Relaxed structures from a DFT study of a free-standing 1.24 nm diameter [110] nanowire of Ir (Fm-3m); 23 atoms per repeat

They can include metastable forms, forms that only their symmetry keeps from distorting, and reference structures, such as a clean host or a free molecule. Many lattices were held, and may come from another functional.

A wire (23 Ir atoms), relaxed in PBEsol:
23
Lattice="2.724 0 0 0 22.9 0 0 -11.45 19.832" pbc="T F F"
Ir 1.362 6.492 5.538
Ir 1.362 1.957 5.605
Ir 0 4.199 5.558
Ir 0 8.765 5.617
Ir 0 2.631 7.728
Ir 1.362 4.961 7.738
Ir 0 7.28 7.716
Ir 1.362 9.597 7.734
Ir 1.362 0.404 7.801
Ir 0 1.107 9.93
Ir 1.362 3.417 9.921
Ir 0 5.725 9.916
Ir 1.362 8.033 9.911
Ir 0 10.343 9.902
Ir 1.362 11.046 12.031
Ir 1.362 1.853 12.098
Ir 0 4.17 12.116
Ir 1.362 6.489 12.093
Ir 0 8.819 12.104
Ir 0 2.685 14.215
Ir 1.362 9.493 14.227
Ir 1.362 4.958 14.294
Ir 0 7.251 14.274

A wire (23 Ir atoms, net moment 0.2 μB), relaxed in r2SCAN:
23
Lattice="2.724 0 0 0 22.9 0 0 -11.45 19.832" pbc="T F F"
Ir 0 4.187 5.528
Ir 1.362 6.495 5.514
Ir 1.362 1.932 5.578
Ir 0 8.779 5.597
Ir 0 2.612 7.715
Ir 1.362 4.953 7.729
Ir 0 7.29 7.702
Ir 1.362 9.618 7.722
Ir 1.362 0.371 7.786
Ir 0 1.075 9.929
Ir 1.362 3.405 9.917
Ir 0 5.725 9.916
Ir 1.362 8.045 9.915
Ir 0 10.375 9.903
Ir 1.362 11.079 12.046
Ir 1.362 1.832 12.11
Ir 0 4.16 12.13
Ir 1.362 6.497 12.103
Ir 0 8.838 12.117
Ir 0 2.671 14.235
Ir 1.362 4.955 14.318
Ir 0 7.263 14.304
Ir 1.362 9.518 14.254
